Relaxed surfaces of PBa2Cl2K (P63/mmc)

Miller indices refer to the conventional cell with roughly a = 4.6 Å, c = 22.6 Å. A slab's termination, or an adsorbate's site, needn't be the most stable one. Unless it was free, the lattice is the bulk crystal's, which may come from another functional.

A (0001) slab (8 Ba, 8 Cl, 4 K and 4 P atoms), relaxed in r2SCAN:
24
Lattice="4.5893 0 0 0 7.949 0 0 0 38.6819" pbc="T T F"
K 0 7.895 8.465
Cl 2.295 1.263 9.708
Cl 0 5.35 9.835
Ba 0 2.705 11.893
Ba 2.295 6.585 11.914
P 0 0.018 13.592
P 2.295 3.971 13.642
Ba 2.295 1.321 15.323
Ba 0 5.315 15.342
Cl 0 2.657 17.474
Cl 2.295 6.631 17.475
K 0 0.007 19.344
K 2.295 3.981 19.338
Cl 0 2.656 21.207
Cl 2.295 6.632 21.208
Ba 2.295 1.341 23.34
Ba 0 5.296 23.359
P 0 7.946 25.04
P 2.295 3.993 25.09
Ba 0 2.611 26.768
Ba 2.295 6.68 26.789
Cl 2.295 1.375 28.847
Cl 0 5.238 28.974
K 2.295 3.921 30.217

A (10-14) slab (16 Ba, 16 Cl, 8 K and 8 P atoms), relaxed in r2SCAN:
48
Lattice="4.5893 0 0 0 27.8626 0 0 0 29.7243" pbc="T T F"
Ba 0 15.219 7.996
Cl 0 12.28 9.041
P 2.295 16.146 9.634
P 2.295 2.574 9.91
Ba 0 4.632 9.874
Ba 0 0.387 10.023
Cl 2.295 7.093 10.103
Cl 2.295 25.428 10.1
K 0 9.373 10.198
K 0 23.333 10.358
Ba 2.295 13.367 11.203
Cl 0 20.419 11.408
Ba 0 17.171 11.704
Cl 2.295 10.202 12.26
Ba 2.295 2.447 13.049
P 0 0.28 13.149
Cl 0 4.997 13.124
P 0 14.259 13.162
K 2.295 21.141 13.317
K 2.295 7.251 13.38
Cl 0 23.525 13.413
Ba 2.295 25.986 13.378
Cl 2.295 18.108 14.201
Ba 0 11.309 14.534
Ba 2.295 14.935 15.19
Cl 0 8.137 15.523
Ba 0 0.258 16.347
Cl 2.295 2.72 16.311
K 0 18.993 16.344
K 0 5.104 16.407
P 2.295 11.985 16.562
Cl 2.295 21.248 16.6
P 2.295 25.965 16.576
Ba 0 23.797 16.675
Cl 0 16.042 17.464
Ba 2.295 9.074 18.02
Cl 2.295 5.825 18.316
Ba 0 12.877 18.521
K 2.295 2.911 19.366
K 2.295 16.871 19.526
Cl 0 0.816 19.624
Cl 0 19.151 19.621
Ba 2.295 25.857 19.701
P 0 23.671 19.814
Ba 2.295 21.612 19.851
P 0 10.098 20.09
Cl 2.295 13.965 20.683
Ba 2.295 11.026 21.728

A (10-10) slab (12 Ba, 12 Cl, 6 K and 6 P atoms), relaxed in r2SCAN with the first 20 atoms held:
36
Lattice="4.5893 0 0 0 22.8819 0 0 0 31.6979" pbc="T T F"
Ba 0 1.714 13.199
Ba 0 9.727 13.199
Cl 0 15.295 13.199
Cl 0 19.028 13.199
Cl 2.295 3.854 14.524
Cl 2.295 7.587 14.524
Ba 2.295 13.155 14.524
Ba 2.295 21.168 14.524
P 0 0 15.849
K 0 5.72 15.849
P 0 11.441 15.849
K 0 17.161 15.849
Ba 2.295 1.714 17.174
Ba 2.295 9.727 17.174
Cl 2.295 15.295 17.174
Cl 2.295 19.028 17.174
Cl 0 3.854 18.499
Cl 0 7.587 18.499
Ba 0 13.155 18.499
Ba 0 21.168 18.499
K 0 17.161 8.621
Cl 2.295 15.277 9.436
Cl 2.295 19.046 9.436
Ba 0 13.096 10.674
Ba 0 21.227 10.674
P 2.295 11.511 11.86
P 2.295 22.812 11.86
K 2.295 17.161 12.087
K 2.295 5.72 19.611
P 2.295 0.07 19.838
P 2.295 11.371 19.838
Ba 0 1.655 21.024
Ba 0 9.786 21.024
Cl 2.295 3.836 22.262
Cl 2.295 7.605 22.262
K 0 5.72 23.077

A (21-30) slab (28 Ba, 28 Cl, 14 K and 14 P atoms), relaxed in r2SCAN:
84
Lattice="12.1422 0 0 0 22.8819 0 0 0 27.8177" pbc="T T F"
K 0.4 17.161 8.431
Cl 2.7 15.161 8.682
Cl 2.7 19.161 8.682
Ba 5.239 12.995 8.978
Ba 5.239 21.328 8.978
P 7.779 0.049 9.484
P 7.779 11.392 9.484
K 8.178 17.161 9.842
Ba 10.189 1.805 10.057
Ba 10.189 9.636 10.057
Cl 10.644 15.354 10.187
Cl 10.644 18.969 10.187
Ba 0.967 13.253 10.545
Ba 0.967 21.07 10.545
Cl 0.526 3.792 10.781
Cl 0.526 7.649 10.781
P 3.465 11.528 10.896
K 3.631 17.161 10.899
P 3.465 22.795 10.896
K 2.84 5.72 10.995
Cl 6.161 15.255 11.294
Cl 6.161 19.068 11.294
Ba 6.043 1.692 11.423
Ba 6.043 9.749 11.423
Ba 8.687 13.155 11.816
Ba 8.687 21.168 11.816
Cl 8.586 3.755 12.04
Cl 8.586 7.686 12.04
P 11.296 0.004 12.309
P 11.296 11.437 12.309
K 11.014 5.72 12.469
K 11.429 17.161 12.633
Ba 1.75 1.701 12.826
Ba 1.75 9.74 12.826
Cl 1.813 15.261 12.873
Cl 1.813 19.062 12.873
Cl 4.245 3.876 13.265
Cl 4.245 7.565 13.265
Ba 4.364 13.141 13.419
Ba 4.364 21.182 13.419
K 6.816 5.72 13.759
P 6.938 0 13.909
P 6.938 11.441 13.909
K 7.061 17.161 14.058
Ba 9.512 1.7 14.398
Ba 9.512 9.741 14.398
Cl 9.632 15.316 14.552
Cl 9.632 19.006 14.552
Cl 12.064 3.82 14.945
Cl 12.064 7.621 14.945
Ba 12.127 13.142 14.992
Ba 12.127 21.181 14.992
K 2.447 5.72 15.185
K 2.863 17.161 15.348
P 2.581 11.445 15.509
P 2.581 22.878 15.509
Cl 5.291 15.196 15.778
Cl 5.291 19.127 15.778
Ba 5.19 1.714 16.001
Ba 5.19 9.727 16.001
Ba 7.833 13.133 16.395
Ba 7.833 21.19 16.395
Cl 7.716 3.814 16.524
Cl 7.716 7.627 16.524
K 11.037 17.161 16.822
P 10.412 0.087 16.922
K 10.246 5.72 16.919
P 10.412 11.354 16.922
Cl 1.209 15.233 17.036
Cl 1.209 19.09 17.036
Ba 0.767 1.812 17.273
Ba 0.767 9.629 17.273
Cl 3.232 3.913 17.63
Cl 3.232 7.528 17.63
Ba 3.688 13.246 17.76
Ba 3.688 21.077 17.76
K 5.699 5.72 17.976
P 6.098 11.49 18.334
P 6.098 22.833 18.334
Ba 8.638 1.554 18.84
Ba 8.638 9.887 18.84
Cl 11.176 3.72 19.135
Cl 11.176 7.72 19.135
K 1.334 5.72 19.387

A (0001) slab (16 Ba, 16 Cl, 8 K and 8 P atoms), relaxed in r2SCAN with the first 26 atoms held:
48
Lattice="4.5893 0 0 0 7.949 0 0 0 61.5639" pbc="T T F"
K 0 0 19.341
K 2.295 3.974 19.341
Cl 0 2.65 21.207
Cl 2.295 6.624 21.207
Ba 2.295 1.325 23.347
Ba 0 5.299 23.347
P 0 0 25.061
P 2.295 3.974 25.061
Ba 0 2.65 26.776
Ba 2.295 6.624 26.776
Cl 2.295 1.325 28.916
Cl 0 5.299 28.916
K 0 0 30.782
K 2.295 3.974 30.782
Cl 2.295 1.325 32.648
Cl 0 5.299 32.648
Ba 0 2.65 34.788
Ba 2.295 6.624 34.788
P 0 0 36.502
P 2.295 3.974 36.502
Ba 2.295 1.325 38.217
Ba 0 5.299 38.217
Cl 0 2.65 40.357
Cl 2.295 6.624 40.357
K 0 0 42.223
K 2.295 3.974 42.223
K 0 7.895 8.465
Cl 2.295 1.263 9.708
Cl 0 5.35 9.835
Ba 0 2.705 11.893
Ba 2.295 6.585 11.914
P 0 0.018 13.592
P 2.295 3.971 13.642
Ba 2.295 1.321 15.323
Ba 0 5.315 15.342
Cl 0 2.657 17.474
Cl 2.295 6.631 17.475
Cl 0 2.656 44.089
Cl 2.295 6.632 44.09
Ba 2.295 1.341 46.222
Ba 0 5.296 46.241
P 0 7.946 47.922
P 2.295 3.993 47.972
Ba 0 2.611 49.65
Ba 2.295 6.68 49.671
Cl 2.295 1.375 51.729
Cl 0 5.238 51.856
K 2.295 3.921 53.099
